Relaxed point defects in CdAl2Te4 (I-4)

Each is one defect in a periodic cell, named by the atoms that it adds and removes. Nearby atoms may have rearranged, and its site needn't be the most stable one. Unless it was free, the lattice is the bulk crystal's, which may come from another functional.

One Te vacancy (Al18Cd9Te35), relaxed in r2SCAN+rVV10:
62
Lattice="0 0 11.7848 9.2875 9.2875 -17.6772 -9.2875 9.2875 17.6772" pbc="T T T"
Cd 6.24 6.239 -11.77
Cd 6.244 12.329 -11.795
Al 6.229 9.275 -8.837
Te 4.705 7.587 -7.497
Te 4.731 13.732 -7.545
Cd 3.394 3.478 -6.149
Cd 3.133 9.311 -5.896
Cd 3.159 15.369 -5.909
Te 4.862 10.845 -4.259
Te 7.622 7.753 -4.205
Al 3.065 6.239 -2.926
Al 3.129 12.352 -2.942
Te 1.506 4.522 -1.683
Te 1.474 16.782 -1.655
Te 4.612 7.902 -1.603
Te 1.572 10.694 -1.61
Al 3.027 3.074 -0.106
Al 3.09 9.294 0.014
Cd -0.005 12.389 0.027
Al 3.085 15.487 -0.034
Te 4.478 4.576 1.524
Te 1.681 7.767 1.619
Te 4.516 10.793 1.632
Te 1.687 13.997 1.631
Al -0.014 9.29 2.94
Al 0.047 3.027 3.025
Al 0.038 15.525 3.024
Te -1.557 7.61 4.243
Te 1.478 4.887 4.255
Te 1.515 10.978 4.266
Te -1.5 13.802 4.289
Te -1.126 1.349 4.67
Al -0.046 6.264 5.918
Al -0.019 12.348 5.9
Te -1.546 10.805 7.395
Te -1.421 4.72 7.513
Te 1.399 7.767 7.514
Te 1.414 13.839 7.516
Te -1.353 17.053 7.57
Al -3.117 6.23 8.825
Al -3.153 12.348 8.798
Te -1.5 1.672 10.134
Te -1.623 7.905 10.207
Te -4.687 10.659 10.184
Te -1.624 14.021 10.159
Al -3.024 3.071 11.771
Cd -0.04 6.18 11.809
Al -3.158 9.266 11.848
Al -3.032 15.521 11.816
Te -4.625 7.79 13.441
Te -1.724 10.812 13.426
Te -1.663 4.543 13.464
Te -4.438 14.021 13.493
Al -6.722 9.242 14.285
Te -5.063 10.87 15.779
Te -4.65 4.754 16.07
Cd -3.319 9.348 17.441
Cd -9.249 9.247 17.682
Te -4.812 7.738 19.257
Te -7.567 10.857 19.289
Te -7.696 7.871 22.065
Al -8.75 9.292 24.096
